Relaxed point defects in InAs (F-43m)

Each is one defect in a periodic cell, named by the atoms that it adds and removes. Nearby atoms may have rearranged, and its site needn't be the most stable one. Unless it was free, the lattice is the bulk crystal's, which may come from another functional.

One interstitial H atom (As27HIn27, charge +1), relaxed in r2SCAN+rVV10:
55
Lattice="9.1237 0 -9.1237 0 9.1237 -9.1237 9.1237 9.1237 0" pbc="T T T"
As 10.91 10.419 -16.928
As 13.716 13.69 -16.711
As 16.73 16.717 -16.712
H 10.143 11.342 -15.975
As 10.666 7.59 -13.679
As 7.602 10.616 -13.665
As 13.726 10.644 -13.677
As 16.752 13.685 -13.69
As 13.714 16.735 -13.68
As 10.73 13.739 -13.626
In 6.115 6.084 -12.176
In 9.18 9.131 -12.151
In 6.099 12.173 -12.151
In 12.2 12.13 -12.135
In 9.158 15.25 -12.119
As 10.659 4.559 -10.65
As 7.633 7.606 -10.664
As 4.61 10.63 -10.667
As 16.73 10.65 -10.664
As 13.709 13.694 -10.657
As 13.702 7.594 -10.64
As 10.663 10.648 -10.621
As 7.63 13.691 -10.644
As 10.686 16.75 -10.622
In 9.173 6.117 -9.14
In 6.128 9.124 -9.132
In 12.184 9.114 -9.123
In 15.188 12.135 -9.14
In 9.135 12.175 -9.111
In 6.102 15.203 -9.125
In 12.18 15.187 -9.123
As 7.583 4.595 -7.673
As 4.607 7.578 -7.636
As 10.657 7.617 -7.595
As 7.622 10.642 -7.603
As 13.68 10.649 -7.603
As 10.661 13.685 -7.6
In 3.053 3.053 -6.071
In 0.026 6.083 -6.082
In 6.091 6.098 -6.084
In 12.203 6.122 -6.103
In 9.136 9.137 -6.072
In 15.2 9.133 -6.107
In 6.117 12.164 -6.082
In 3.161 9.033 -6.019
In 8.829 3.408 -5.76
As 4.589 4.559 -4.564
As 7.631 7.59 -4.563
As 10.661 10.647 -4.56
In 3.062 0.012 -3.053
In 0.021 3.044 -3.048
In 3.069 6.076 -3.037
In 6.103 9.099 -3.042
In 3.149 3.096 -0.073
In 9.06 9.087 -0.038

One interstitial H atom (As27HIn27, charge -1), loosely relaxed in r2SCAN+rVV10:
55
Lattice="9.1237 0 -9.1237 0 9.1237 -9.1237 9.1237 9.1237 0" pbc="T T T"
In 12.097 12.101 -18.178
As 10.449 10.473 -16.919
As 13.669 13.678 -16.759
As 16.68 16.698 -16.587
In 12.09 9.213 -15.278
In 9.19 12.103 -15.27
In 15.174 12.187 -15.197
In 12.178 15.175 -15.191
In 9.146 6.095 -15.148
In 6.087 9.157 -15.131
As 10.672 7.637 -13.67
As 13.67 10.628 -13.698
As 7.63 10.682 -13.659
As 10.611 13.679 -13.698
As 16.73 13.682 -13.675
As 13.695 16.721 -13.67
In 3.111 9.155 -12.152
In 12.172 12.186 -12.193
In 9.158 3.096 -12.148
In 6.102 6.091 -12.142
In 12.186 6.127 -12.133
In 9.14 9.143 -12.143
In 15.243 9.137 -12.124
In 6.113 12.197 -12.131
As 16.699 10.766 -10.665
As 10.773 16.7 -10.682
As 10.679 4.586 -10.616
As 7.62 7.614 -10.624
As 13.682 7.643 -10.611
As 4.586 10.68 -10.612
As 10.668 10.667 -10.626
As 7.636 13.678 -10.609
As 13.691 13.685 -10.638
In 6.092 3.099 -9.085
In 3.095 6.096 -9.097
In 9.142 6.099 -9.098
In 6.102 9.142 -9.103
In 12.174 9.156 -9.088
In 9.153 12.175 -9.09
As 7.625 4.587 -7.561
As 4.574 7.637 -7.57
As 10.668 7.618 -7.575
As 7.618 10.668 -7.575
As 13.709 10.667 -7.568
As 10.667 13.714 -7.577
In 3.067 3.075 -6.051
In 6.108 6.128 -6.054
In 9.156 9.157 -6.069
As 7.633 7.643 -4.562
As 4.588 4.597 -4.529
As 10.676 10.666 -4.531
In 9.109 6.138 -2.988
H 7.725 7.663 -1.39
In 8.78 8.773 -0.332
In 6.134 6.139 -0.012

One interstitial H atom (As27HIn27, atomic moments summing to 0.6 μB), loosely relaxed in r2SCAN+rVV10:
55
Lattice="9.1237 0 -9.1237 0 9.1237 -9.1237 9.1237 9.1237 0" pbc="T T T"
In 15.23 15.229 -18.232
As 10.98 10.334 -17.029
As 13.708 13.715 -16.704
As 16.751 16.745 -16.709
H 9.939 11.091 -16.035
In 6.118 9.167 -15.19
As 10.659 7.618 -13.681
As 13.704 10.65 -13.686
As 10.704 13.745 -13.659
As 16.754 13.688 -13.683
As 13.727 16.753 -13.679
As 7.578 10.675 -13.617
In 6.111 6.091 -12.164
In 12.182 6.104 -12.156
In 3.062 9.127 -12.152
In 15.229 9.142 -12.157
In 9.147 9.158 -12.16
In 12.184 12.176 -12.16
In 6.056 12.148 -12.115
As 7.627 7.624 -10.654
As 10.677 16.668 -10.688
As 10.649 4.587 -10.64
As 13.707 7.619 -10.636
As 4.562 10.635 -10.617
As 16.759 10.647 -10.633
As 10.663 10.667 -10.637
As 7.6 13.696 -10.643
As 13.727 13.676 -10.647
In 9.13 18.153 -9.209
In 6.119 3.048 -9.105
In 3.073 6.072 -9.128
In 9.148 6.129 -9.121
In 6.103 9.128 -9.118
In 12.196 9.157 -9.12
In 9.134 12.193 -9.123
As 7.613 4.614 -7.618
As 4.627 7.553 -7.616
As 10.666 7.641 -7.602
As 7.621 10.656 -7.606
As 13.711 10.666 -7.589
As 10.67 13.689 -7.599
In 3.07 3.065 -6.062
In 0.03 6.088 -6.082
In 6.101 6.08 -6.069
In 12.193 6.142 -6.08
In 3.157 9.034 -6.056
In 9.137 9.148 -6.071
In 6.105 12.173 -6.081
In 8.986 3.228 -5.901
As 7.616 7.615 -4.559
As 10.673 10.649 -4.554
As 4.586 4.574 -4.535
In 0.03 3.043 -3.036
In 9.123 6.082 -3.043
In 3.112 3.115 -0.041

One interstitial Ag atom (AgAs64In64, charge +1), relaxed in r2SCAN+rVV10:
129
Lattice="-12.165 0 12.165 0 12.165 12.165 -12.165 12.165 0" pbc="T T T"
In -0.054 0.049 0.049
In -3.039 3.035 0.005
In -6.019 6.014 0.062
In -9.12 9.123 0.074
In -3.042 0.005 3.039
In -6.078 3.038 3.041
In -0.009 3.034 3.033
In -3.044 6.072 3.038
In -9.124 6.083 3.056
In -12.167 9.126 3.055
In -6.084 9.122 3.057
In -9.127 12.166 3.057
As -4.567 4.562 4.561
As -7.606 7.604 4.568
As -10.643 10.642 4.568
As -13.686 13.683 4.561
In -6.031 0.053 6.025
In -0.072 6.013 6.009
In -3.049 3.035 6.072
In -9.125 3.06 6.08
In -12.163 6.087 6.085
In -6.086 6.082 6.082
In -15.191 9.126 6.081
In -9.125 9.124 6.088
In -3.063 9.124 6.079
In -12.166 12.163 6.081
In -6.089 12.163 6.084
In -9.13 15.19 6.079
As -7.606 4.569 7.605
As -10.645 7.604 7.603
As -4.573 7.606 7.602
As -13.679 10.642 7.605
As -7.605 10.645 7.602
As -16.722 13.692 7.62
As -10.646 13.678 7.603
As -13.705 16.712 7.614
In -9.123 0.081 9.124
In -12.167 3.06 9.124
In -6.082 3.06 9.123
In -15.191 6.083 9.126
In -9.125 6.09 9.123
In -3.06 6.084 9.118
In -18.173 9.124 9.128
In -12.159 9.124 9.123
In -6.092 9.125 9.122
In -0.081 9.127 9.114
In -15.191 12.166 9.121
In -9.127 12.159 9.121
In -3.063 12.17 9.122
In -12.171 15.19 9.116
In -6.087 15.193 9.123
In -9.132 18.174 9.116
As -10.642 4.569 10.642
As -13.678 7.604 10.643
As -7.605 7.604 10.643
As -10.646 10.645 10.643
As -4.572 10.644 10.64
As -13.687 13.686 10.65
As -7.609 13.679 10.639
As -16.709 10.661 10.663
As -19.752 13.707 10.662
As -16.728 16.731 10.65
As -10.666 16.712 10.654
As -13.706 19.757 10.654
In -9.125 3.061 12.168
In -12.164 6.083 12.164
In -6.087 6.089 12.161
In -15.189 9.121 12.166
In -9.125 9.125 12.157
In -3.061 9.128 12.164
In -18.238 12.178 12.176
In -12.164 12.163 12.159
In -6.087 12.167 12.161
In -15.207 15.21 12.163
In -9.127 15.194 12.159
In -12.178 18.244 12.17
As -13.686 4.561 13.681
As -16.718 7.618 13.695
As -10.643 7.606 13.677
As -7.607 10.645 13.676
As -19.752 10.661 13.703
As -13.687 10.653 13.684
As -22.793 13.69 13.689
As -16.723 13.694 13.692
As -10.656 13.691 13.68
As -4.565 13.683 13.683
As -19.762 16.732 13.686
As -13.692 16.728 13.688
As -7.622 16.712 13.697
As -16.729 19.764 13.684
As -10.66 19.753 13.7
As -13.697 22.792 13.693
In -9.127 6.085 15.19
In -12.167 9.124 15.186
In -6.084 9.129 15.188
In -15.207 12.167 15.206
In -9.125 12.172 15.183
In -18.25 15.211 15.208
In -12.167 15.211 15.204
In -15.209 18.251 15.206
As -13.702 7.622 16.71
As -16.73 10.653 16.725
As -10.665 10.667 16.703
As -19.763 13.687 16.727
As -13.694 13.696 16.721
As -7.623 13.694 16.717
As -22.797 16.711 16.707
As -16.728 16.73 16.725
As -10.653 16.73 16.726
As -19.758 19.759 16.709
As -13.685 19.763 16.726
As -16.717 22.793 16.716
In -9.132 9.132 18.167
In -12.177 12.181 18.236
In -15.21 15.212 18.247
In -18.245 18.247 18.24
As -13.71 10.665 19.746
As -19.758 16.711 19.749
As -22.87 19.724 19.708
As -19.735 22.85 19.735
As -16.732 13.689 19.758
As -10.661 13.707 19.751
As -13.687 16.73 19.761
As -16.711 19.755 19.754
Ag -21.292 21.232 21.273
As -13.694 13.692 22.789
As -16.713 16.71 22.792
As -22.841 22.845 22.838
As -19.722 19.72 22.858

One interstitial Li atom (As64In64Li, charge +1), relaxed in r2SCAN+rVV10:
129
Lattice="-12.165 0 12.165 0 12.165 12.165 -12.165 12.165 0" pbc="T T T"
In -0.023 0.023 0.021
In -3.043 3.04 0.005
In -6.064 6.063 0.022
In -9.124 9.125 0.08
In -3.042 0.004 3.041
In -6.077 3.04 3.042
In -0.007 3.04 3.041
In -3.042 6.075 3.04
In -9.12 6.08 3.056
In -12.169 9.128 3.059
In -6.081 9.119 3.058
In -9.128 12.17 3.06
As -4.565 4.563 4.565
As -7.605 7.604 4.57
As -10.643 10.643 4.57
As -13.684 13.681 4.564
In -6.063 0.022 6.062
In -3.042 3.039 6.077
In -9.122 3.058 6.078
In -12.162 6.087 6.086
In -6.085 6.082 6.085
In -0.023 6.062 6.061
In -15.191 9.128 6.08
In -9.124 9.124 6.09
In -3.06 9.118 6.078
In -12.164 12.164 6.085
In -6.087 12.162 6.086
In -9.128 15.193 6.081
As -7.607 4.567 7.607
As -10.644 7.604 7.604
As -4.571 7.603 7.605
As -13.679 10.642 7.607
As -7.604 10.644 7.604
As -16.725 13.687 7.615
As -10.642 13.679 7.606
As -13.689 16.723 7.612
In -9.124 0.086 9.124
In -12.169 3.057 9.127
In -6.079 3.057 9.121
In -15.19 6.079 9.129
In -9.124 6.09 9.124
In -3.058 6.078 9.119
In -18.163 9.125 9.129
In -12.158 9.124 9.124
In -6.09 9.123 9.123
In -0.083 9.123 9.121
In -15.188 12.171 9.122
In -9.124 12.159 9.124
In -3.06 12.168 9.126
In -12.167 15.193 9.12
In -6.081 15.192 9.128
In -9.123 18.178 9.124
As -10.642 4.568 10.642
As -13.678 7.605 10.643
As -7.604 7.604 10.644
As -10.644 10.644 10.644
As -4.57 10.642 10.642
As -7.605 13.678 10.643
As -16.703 10.66 10.663
As -19.753 13.705 10.662
As -13.683 13.688 10.653
As -16.727 16.727 10.651
As -10.656 16.709 10.656
As -13.708 19.754 10.658
In -9.128 3.058 12.17
In -12.164 6.083 12.164
In -6.087 6.086 12.162
In -15.188 9.119 12.171
In -9.124 9.124 12.158
In -3.059 9.127 12.168
In -18.239 12.173 12.176
In -12.161 12.162 12.162
In -6.085 12.163 12.163
In -15.205 15.209 12.166
In -9.12 15.192 12.167
In -12.168 18.245 12.168
As -13.684 4.562 13.682
As -16.724 7.613 13.69
As -10.643 7.604 13.678
As -7.606 10.642 13.679
As -19.754 10.66 13.707
As -13.684 10.651 13.688
As -22.798 13.686 13.688
As -16.723 13.692 13.691
As -10.651 13.687 13.685
As -4.565 13.682 13.683
As -19.762 16.727 13.686
As -13.686 16.729 13.687
As -7.613 16.723 13.69
As -16.728 19.761 13.686
As -10.659 19.755 13.707
As -13.688 22.798 13.687
In -9.129 6.079 15.191
In -12.168 9.119 15.191
In -6.079 9.128 15.19
In -15.207 12.166 15.207
In -9.121 12.169 15.189
In -18.247 15.21 15.209
In -12.166 15.208 15.205
In -15.206 18.248 15.206
As -13.69 7.613 16.723
As -16.728 10.651 16.727
As -10.659 10.658 16.706
As -19.761 13.687 16.729
As -13.689 13.69 16.724
As -7.615 13.688 16.724
As -22.801 16.723 16.724
As -16.726 16.73 16.728
As -10.651 16.729 16.726
As -19.755 19.754 16.705
As -13.686 19.761 16.728
As -16.726 22.799 16.726
In -9.124 9.123 18.167
In -12.174 12.17 18.24
In -15.208 15.208 18.247
In -18.244 18.246 18.246
As -13.709 10.658 19.752
As -16.729 13.687 19.761
As -10.661 13.706 19.752
As -19.756 16.708 19.757
As -13.686 16.727 19.762
As -22.811 19.768 19.767
As -16.705 19.754 19.757
As -19.768 22.806 19.771
Li -21.296 21.336 21.283
As -13.69 13.687 22.797
As -16.725 16.725 22.8
As -19.768 19.77 22.81
As -22.811 22.807 22.808

One interstitial F atom (As27FIn27, charge +1), loosely relaxed in r2SCAN+rVV10:
55
Lattice="9.1237 0 -9.1237 0 9.1237 -9.1237 9.1237 9.1237 0" pbc="T T T"
As 16.606 16.593 -16.652
As 13.664 13.658 -16.648
As 10.256 10.332 -16.396
In 18.215 15.149 -15.156
In 12.138 9.043 -15.04
As 7.729 10.594 -13.822
As 10.599 7.512 -13.605
As 13.663 10.639 -13.644
As 16.687 13.65 -13.625
As 10.667 13.745 -13.623
As 13.659 16.738 -13.619
In 6.061 6.08 -12.12
In 9.13 9.122 -12.132
In 15.174 9.095 -12.138
In 12.16 12.172 -12.125
As 4.71 10.646 -10.807
As 7.602 13.664 -10.652
As 10.581 4.569 -10.648
As 7.572 7.632 -10.632
As 13.665 7.565 -10.611
As 10.644 10.641 -10.625
As 16.671 10.628 -10.61
As 13.651 13.707 -10.597
As 10.61 16.759 -10.568
In 3.004 6.093 -9.068
In 9.121 6.154 -9.116
In 18.014 8.971 -9.102
In 12.168 9.126 -9.107
In 6.077 9.174 -9.1
In 9.13 12.172 -9.115
In 15.165 12.163 -9.096
In 6.041 15.131 -9.115
F 2.408 10.711 -8.66
As 7.537 4.65 -7.65
As 10.643 7.624 -7.581
As 4.501 7.683 -7.603
As 13.668 10.64 -7.573
As 7.616 10.65 -7.586
As 10.627 13.674 -7.566
In 9.103 3.283 -6.089
In 12.153 6.132 -6.051
In 6.032 6.163 -6.096
In 9.111 9.126 -6.053
In 15.153 9.101 -6.057
In 3.039 3.048 -6.049
In 6.091 12.121 -6.049
As 4.59 4.567 -4.571
As 7.586 7.607 -4.543
As 10.632 10.643 -4.545
In 6.234 3.036 -3.199
In 2.99 0.018 -2.993
In 3.046 6.046 -3.023
In 9.111 6.127 -2.991
In 9.097 12.112 -3.015
In 3.411 3.345 -0.378

One interstitial F atom (As64FIn64, charge -1), relaxed in r2SCAN+rVV10:
129
Lattice="-12.165 0 12.165 0 12.165 12.165 -12.165 12.165 0" pbc="T T T"
In -6.076 6.087 0.024
In -9.129 9.135 0.029
In -12.168 9.127 3.041
In -15.21 12.162 3.046
As -4.56 4.562 4.56
As -7.602 7.606 4.558
As -10.646 10.65 4.56
As -13.686 13.688 4.558
In -6.075 0.035 6.074
In -6.081 6.085 6.082
In -0.024 6.085 6.077
In -15.182 9.134 6.08
In -9.124 9.128 6.082
In -12.167 12.171 6.086
In -15.203 15.209 6.085
In -9.127 15.189 6.082
As -7.603 4.559 7.603
As -10.649 7.605 7.603
As -4.556 7.606 7.603
As -13.683 10.661 7.608
As -7.601 10.651 7.603
As -16.711 13.691 7.607
As -10.656 13.687 7.608
As -13.685 16.719 7.604
In -9.134 0.037 9.132
In -15.184 6.085 9.132
In -9.124 6.085 9.125
In -12.171 9.13 9.127
In -6.08 9.128 9.125
In -0.028 9.136 9.128
In -9.124 12.175 9.126
In -18.244 15.204 9.126
In -12.15 15.226 9.149
In -6.08 15.19 9.128
In -15.198 18.25 9.125
In -15.229 12.144 9.151
As -10.645 4.561 10.646
As -7.602 7.605 10.649
As -16.786 10.591 10.584
As -10.644 10.649 10.646
As -4.559 10.65 10.647
As -13.688 13.686 10.643
As -16.727 16.732 10.645
As -10.603 16.774 10.602
As -13.684 7.612 10.66
As -19.763 13.692 10.659
As -7.606 13.688 10.658
As -13.689 19.77 10.658
In -15.229 9.16 12.142
In -18.219 12.144 12.141
In -9.149 15.226 12.15
In -12.148 18.23 12.149
In -15.211 3.05 12.16
In -12.166 6.089 12.167
In -9.126 9.129 12.173
In -12.17 12.172 12.17
In -6.085 12.17 12.168
In -21.285 15.208 12.168
In -15.204 15.205 12.169
In -18.247 18.249 12.173
In -15.204 21.291 12.168
As -13.685 4.561 13.686
As -16.712 7.612 13.687
As -10.658 7.611 13.686
As -13.684 10.645 13.685
As -19.763 10.663 13.689
As -7.608 10.661 13.685
As -22.814 13.688 13.684
As -16.729 13.686 13.684
As -10.642 13.686 13.688
As -4.558 13.688 13.686
As -19.766 16.719 13.685
As -13.685 16.73 13.686
As -7.603 16.721 13.685
As -16.716 19.77 13.683
As -10.658 19.771 13.69
As -13.683 22.817 13.684
In -15.204 6.089 15.204
In -9.13 6.082 15.184
In -18.244 9.131 15.201
In -6.078 9.134 15.182
In -12.142 9.158 15.228
In -9.152 12.143 15.23
In -21.286 12.173 15.205
In -15.201 12.172 15.202
In -24.324 15.214 15.212
In -18.225 15.224 15.222
In -12.168 15.204 15.204
In -6.085 15.209 15.202
In -15.221 18.231 15.222
In -9.124 18.25 15.198
As -19.763 19.769 16.65
As -13.686 7.611 16.712
As -16.727 10.65 16.73
As -19.766 13.687 16.718
As -13.684 13.687 16.731
As -7.607 13.691 16.711
As -22.807 16.734 16.734
As -10.645 16.733 16.727
As -13.683 19.77 16.717
As -16.731 22.81 16.731
As -10.585 10.589 16.786
As -16.766 16.771 16.765
In -15.198 9.13 18.245
In -12.141 12.144 18.218
In -18.246 12.177 18.247
In -15.222 15.225 18.225
In -9.127 15.204 18.243
In -12.173 18.249 18.247
In -18.332 18.34 18.333
In -21.173 21.183 18.362
As -13.688 10.664 19.764
As -16.717 13.687 19.767
As -10.661 13.693 19.761
As -19.767 16.663 19.768
As -13.685 16.721 19.767
As -22.888 19.774 19.771
F -19.772 19.791 19.773
As -16.651 19.77 19.766
As -19.77 22.906 19.767
In -21.198 18.348 21.198
In -18.364 21.186 21.173
In -15.204 12.173 21.287
In -12.168 15.21 21.286
As -13.684 13.689 22.814
As -16.733 16.735 22.808
As -22.807 22.808 22.806
As -19.771 19.775 22.888
In -12.159 12.163 24.323

One interstitial Zn atom (As27In27Zn, charge -2), relaxed in r2SCAN+rVV10:
55
Lattice="9.1237 0 -9.1237 0 9.1237 -9.1237 9.1237 9.1237 0" pbc="T T T"
In 12.249 12.237 -18.156
In 15.249 15.227 -18.207
As 10.698 10.692 -16.673
As 16.776 16.789 -16.711
As 13.759 13.735 -16.616
In 12.227 9.176 -15.145
In 9.216 12.239 -15.123
Zn 13.409 13.358 -13.975
As 16.859 13.666 -13.772
As 10.687 7.606 -13.678
As 7.637 10.676 -13.676
As 13.647 16.905 -13.723
As 13.752 10.685 -13.629
As 10.751 13.739 -13.61
In 14.889 14.91 -12.474
In 8.991 8.971 -12.192
In 12.204 6.114 -12.12
In 15.261 9.154 -12.107
In 6.111 12.171 -12.133
In 9.15 15.223 -12.122
In 12.067 12.022 -11.948
As 7.374 7.35 -10.875
As 10.691 4.569 -10.606
As 13.727 7.63 -10.596
As 10.485 10.477 -10.613
As 4.569 10.672 -10.609
As 16.767 10.732 -10.607
As 7.611 13.716 -10.629
As 10.654 16.788 -10.601
As 13.597 13.661 -10.509
In 6.06 8.973 -9.257
In 9.01 6.075 -9.237
In 9.106 12.152 -9.152
In 9.159 0.084 -9.089
In 6.077 3.086 -9.072
In 3.007 6.113 -9.06
In 12.159 9.137 -9.116
As 7.649 10.475 -7.77
As 10.522 7.631 -7.722
As 7.639 4.569 -7.556
As 4.57 7.608 -7.564
As 13.676 10.661 -7.601
As 10.639 13.656 -7.616
In 12.09 6.309 -6.153
In 6.313 12.019 -6.189
In 6.115 0.074 -6.094
In 3.056 3.069 -6.072
In 0.071 6.107 -6.117
In 9.132 9.137 -6.084
In 6.122 6.114 -6.044
As 10.649 10.665 -4.573
As 4.585 4.573 -4.536
As 7.646 7.631 -4.521
In 3.026 0.073 -3.011
In 0.052 3.089 -3.05

One interstitial Zn atom (As27In27Zn, charge -1, atomic moments summing to 0.6 μB), relaxed in r2SCAN+rVV10:
55
Lattice="9.1237 0 -9.1237 0 9.1237 -9.1237 9.1237 9.1237 0" pbc="T T T"
In 12.233 12.23 -18.172
In 15.254 15.237 -18.215
As 10.692 10.691 -16.68
As 16.775 16.777 -16.705
As 13.753 13.731 -16.64
In 12.218 9.176 -15.156
In 9.201 12.233 -15.139
Zn 13.412 13.372 -13.97
As 16.857 13.656 -13.759
As 10.685 7.616 -13.677
As 7.634 10.68 -13.677
As 13.654 16.881 -13.716
As 13.74 10.688 -13.638
As 10.73 13.734 -13.618
In 14.912 14.915 -12.447
In 8.997 8.987 -12.194
In 12.197 6.111 -12.13
In 15.257 9.154 -12.113
In 6.104 12.176 -12.143
In 9.148 15.233 -12.118
In 12.068 12.043 -11.948
As 7.387 7.378 -10.862
As 10.686 4.575 -10.611
As 13.721 7.628 -10.607
As 10.497 10.488 -10.615
As 4.57 10.677 -10.615
As 16.765 10.712 -10.609
As 7.612 13.711 -10.631
As 10.662 16.776 -10.601
As 13.607 13.65 -10.506
In 6.056 8.99 -9.252
In 9.014 6.079 -9.235
In 9.16 0.07 -9.089
In 6.088 3.069 -9.067
In 3.015 6.108 -9.053
In 12.168 9.137 -9.115
In 9.113 12.156 -9.141
As 7.643 10.486 -7.755
As 10.526 7.633 -7.72
As 7.635 4.576 -7.564
As 4.572 7.615 -7.568
As 13.679 10.653 -7.597
As 10.64 13.656 -7.607
In 12.092 6.305 -6.154
In 6.311 12.041 -6.185
In 6.115 0.068 -6.088
In 3.058 3.063 -6.068
In 0.072 6.105 -6.104
In 6.115 6.11 -6.052
In 9.134 9.136 -6.076
As 10.652 10.656 -4.57
As 4.581 4.577 -4.541
As 7.636 7.627 -4.527
In 3.033 0.067 -3.01
In 0.057 3.073 -3.039

One interstitial Zn atom (As64In64Zn, charge +2), relaxed in r2SCAN+rVV10:
129
Lattice="-12.165 0 12.165 0 12.165 12.165 -12.165 12.165 0" pbc="T T T"
In -0.042 0.046 0.041
In -3.04 3.037 0.011
In -6.037 6.042 0.045
In -9.123 9.121 0.137
In -3.04 0.004 3.04
In -6.071 3.038 3.041
In -0.011 3.038 3.041
In -3.041 6.066 3.042
In -9.118 6.075 3.064
In -12.169 9.127 3.062
In -6.079 9.118 3.066
In -9.128 12.167 3.065
As -4.564 4.561 4.565
As -7.604 7.602 4.57
As -10.644 10.642 4.569
As -13.685 13.681 4.563
In -6.037 0.049 6.036
In -0.043 6.043 6.038
In -3.041 3.039 6.073
In -9.121 3.062 6.079
In -12.163 6.086 6.085
In -6.085 6.081 6.085
In -15.186 9.127 6.08
In -9.125 9.123 6.09
In -3.067 9.118 6.078
In -12.166 12.162 6.084
In -6.088 12.162 6.087
In -9.131 15.183 6.079
As -7.605 4.566 7.605
As -10.645 7.602 7.603
As -4.569 7.602 7.605
As -13.68 10.642 7.606
As -7.603 10.644 7.604
As -16.723 13.687 7.622
As -10.645 13.677 7.605
As -13.686 16.724 7.616
In -9.124 0.132 9.122
In -12.169 3.062 9.127
In -6.08 3.061 9.121
In -15.184 6.075 9.13
In -9.125 6.089 9.124
In -3.064 6.074 9.118
In -18.11 9.123 9.126
In -12.158 9.123 9.124
In -6.09 9.122 9.124
In -0.137 9.12 9.122
In -15.185 12.167 9.122
In -9.125 12.157 9.124
In -3.065 12.166 9.127
In -12.17 15.183 9.119
In -6.079 15.182 9.131
In -9.125 18.108 9.127
As -10.644 4.567 10.644
As -13.679 7.603 10.644
As -7.603 7.602 10.645
As -10.645 10.644 10.645
As -4.569 10.642 10.644
As -7.604 13.677 10.645
As -16.698 10.667 10.674
As -19.744 13.71 10.67
As -13.686 13.685 10.651
As -16.728 16.726 10.651
As -10.669 16.695 10.671
As -13.715 19.741 10.667
In -9.128 3.062 12.169
In -12.164 6.082 12.164
In -6.086 6.085 12.163
In -15.182 9.118 12.171
In -9.124 9.122 12.158
In -3.063 9.127 12.17
In -18.237 12.176 12.179
In -12.162 12.162 12.161
In -6.084 12.161 12.165
In -15.206 15.207 12.165
In -9.118 15.182 12.171
In -12.174 18.238 12.174
As -13.683 4.561 13.683
As -16.722 7.619 13.692
As -10.644 7.602 13.679
As -7.605 10.642 13.68
As -19.742 10.666 13.715
As -13.685 10.652 13.686
As -22.792 13.686 13.689
As -16.722 13.693 13.693
As -10.651 13.685 13.686
As -4.562 13.68 13.685
As -19.763 16.727 13.686
As -13.69 16.724 13.69
As -7.615 16.723 13.688
As -10.666 19.741 13.716
As -16.728 19.763 13.686
As -13.684 22.793 13.685
In -9.131 6.075 15.184
In -12.17 9.118 15.182
In -6.08 9.127 15.187
In -15.208 12.164 15.207
In -9.122 12.165 15.184
In -18.25 15.208 15.208
In -12.165 15.207 15.205
In -15.207 18.249 15.207
As -13.691 7.619 16.723
As -16.728 10.651 16.728
As -10.673 10.667 16.7
As -19.764 13.685 16.728
As -13.693 13.693 16.721
As -7.622 13.687 16.723
As -22.797 16.722 16.725
As -16.725 16.725 16.725
As -10.651 16.727 16.728
As -19.748 19.742 16.699
As -13.686 19.764 16.728
As -16.725 22.793 16.726
In -9.126 9.122 18.114
In -12.179 12.176 18.235
In -15.209 15.208 18.249
In -18.242 18.238 18.241
As -13.715 10.666 19.741
As -10.67 13.711 19.743
As -19.745 16.695 19.746
As -16.698 19.741 19.747
As -16.728 13.685 19.763
As -13.686 16.727 19.763
As -22.784 19.786 19.796
As -19.785 22.784 19.788
Zn -21.284 21.306 21.286
As -13.689 13.686 22.791
As -16.725 16.722 22.797
As -19.793 19.788 22.785
As -22.788 22.78 22.787
